Relaxed surfaces of ZnSi2Te (R3m)

Miller indices refer to the conventional cell with roughly a = 4.0 Å, c = 20.3 Å. A slab's termination, or an adsorbate's site, needn't be the most stable one. Unless it was free, the lattice is the bulk crystal's, which may come from another functional.

A (01-15) slab (12 Si, 6 Te and 6 Zn atoms), relaxed in r2SCAN+rVV10 with the first 8 atoms held:
24
Lattice="4.0095 0 0 2.0048 8.9372 0 0 0 29.0233" pbc="T T F"
Zn 2.005 4.442 12.422
Te 4.01 2.808 12.553
Si 4.01 7.528 13.526
Si 2.005 6.246 13.955
Zn 4.01 2.193 15.068
Te 2.005 0.56 15.199
Si 2.005 5.279 16.172
Si 4.01 3.997 16.601
Te 4.01 7.326 6.855
Zn 2.005 8.772 7.467
Si 4.01 1.762 8.828
Si 2.005 2.939 8.759
Zn 4.01 6.881 9.434
Te 2.005 5.179 9.863
Si 4.01 0.765 11.004
Si 4.01 8.417 11.299
Zn 4.01 8.702 17.712
Te 2.005 7.044 18.051
Si 4.01 3.078 18.77
Si 2.005 1.829 18.941
Zn 2.005 6.012 20.65
Si 2.005 0.388 20.706
Te 4.01 4.414 20.951
Si 2.005 8.279 21.287

A (11-20) slab (14 Si, 7 Te and 7 Zn atoms), relaxed in r2SCAN+rVV10:
28
Lattice="6.9447 0 0 2.3149 6.8103 0 0 0 26.2886" pbc="T T F"
Te 4.725 5.473 6.7
Si 7.036 2.466 7.106
Zn 0.398 0.147 7.485
Si 4.955 3.195 7.792
Zn 5.679 6.741 8.905
Te 8.051 5.666 9.035
Si 3.313 2.321 9.209
Si 7.973 3.091 9.183
Te 4.57 5.621 11.048
Zn 9.176 6.809 11.102
Si 6.876 2.371 11.171
Si 4.558 3.02 11.176
Si 3.365 2.335 13.144
Si 1.073 3.073 13.144
Te 8.045 5.657 13.144
Zn 5.682 6.76 13.144
Si 6.876 2.371 15.117
Si 4.558 3.02 15.113
Te 4.57 5.621 15.241
Zn 9.176 6.809 15.186
Si 3.313 2.321 17.079
Si 7.973 3.091 17.106
Te 8.051 5.666 17.253
Zn 5.679 6.741 17.384
Si 4.955 3.195 18.496
Zn 0.398 0.147 18.803
Si 7.036 2.466 19.183
Te 4.725 5.473 19.589

A (01-12) slab (10 Si, 5 Te and 5 Zn atoms), relaxed in r2SCAN+rVV10 with the first 4 atoms held:
20
Lattice="4.0095 0 0 0 7.193 0 0 0 28.2814" pbc="T T F"
Si 0 7.118 13.705
Zn 2.005 3.842 13.814
Te 0 2.372 14.537
Si 2.005 6.084 14.576
Si 0 1.946 7.177
Te 0 4.543 7.628
Zn 2.005 6.131 7.714
Si 2.005 1.214 8.226
Zn 0 5.08 10.29
Si 2.005 1.138 10.582
Te 2.005 3.64 11.197
Si 0 0.061 11.325
Si 2.005 6.017 16.95
Zn 0 2.675 17.144
Si 0 4.969 17.757
Te 2.005 1.212 17.97
Si 0 4.949 20.149
Zn 2.005 1.315 20.633
Si 2.005 3.718 20.553
Te 0 7.096 21.576

A (01-18) slab (14 Si, 7 Te and 7 Zn atoms), relaxed in r2SCAN+rVV10 with the first 12 atoms held:
28
Lattice="4.0095 0 0 0 11.4944 0 0 0 26.8767" pbc="T T F"
Si 0 0.259 11.245
Te 2.005 4.587 11.269
Si 2.005 10.407 11.367
Zn 0 6.206 11.517
Te 0 1.79 13.326
Si 2.005 8.956 13.302
Si 0 7.609 13.425
Zn 2.005 3.409 13.575
Si 0 6.159 15.359
Te 2.005 10.487 15.383
Si 2.005 4.812 15.482
Zn 0 0.612 15.632
Te 2.005 10.25 6.717
Si 2.005 4.364 7.373
Zn 0 0.067 7.599
Si 0 5.394 8.03
Te 0 7.598 9.195
Zn 2.005 9.365 9.184
Si 0 1.644 9.343
Si 2.005 2.928 9.257
Si 0 2.156 17.416
Si 2.005 3.417 17.392
Te 0 7.619 17.514
Zn 2.005 9.308 17.802
Si 0 0.374 18.857
Zn 0 5.726 19.184
Si 2.005 10.863 19.568
Te 2.005 4.339 19.874
